Relaxed structures: Cu7In3 with Zn on 14 of 28 Cu sites

The cell and atoms relaxed within their starting symmetry. The learned potential PET-MAD chose the sites of any additives.

The crystal (Cu14In12Zn14), relaxed in r2SCAN:
{"group": "P-1", "cell": {"a": 6.515, "b": 9.001, "c": 11.248, "alpha": 100.49, "beta": 94.94, "gamma": 91.63}, "sites": [["Cu", "1a", 0, 0, 0], ["Cu", "1b", 0, 0, 0.5], ["Cu", "2i", 0.1566, 0.5762, 0.2301], ["Cu", "2i", 0.1975, 0.3186, 0.7598], ["Cu", "2i", 0.2303, 0.3996, 0.3757], ["Cu", "2i", 0.2846, 0.1292, 0.4077], ["Cu", "2i", 0.3517, 0.9986, 0.1739], ["Cu", "2i", 0.4967, 0.5417, 0.8101], ["In", "2i", 0.0369, 0.6702, 0.4616], ["In", "2i", 0.1692, 0.2532, 0.1438], ["In", "2i", 0.2457, 0.4922, 0.9814], ["In", "2i", 0.3727, 0.8284, 0.9397], ["In", "2i", 0.383, 0.0406, 0.6179], ["In", "2i", 0.4723, 0.3708, 0.5816], ["Zn", "2i", 0.055, 0.7611, 0.0862], ["Zn", "2i", 0.0704, 0.8572, 0.6861], ["Zn", "2i", 0.119, 0.8765, 0.3065], ["Zn", "2i", 0.1437, 0.5826, 0.7167], ["Zn", "2i", 0.2563, 0.0843, 0.8577], ["Zn", "2i", 0.4419, 0.734, 0.1773], ["Zn", "2i", 0.4457, 0.7499, 0.6848]]}
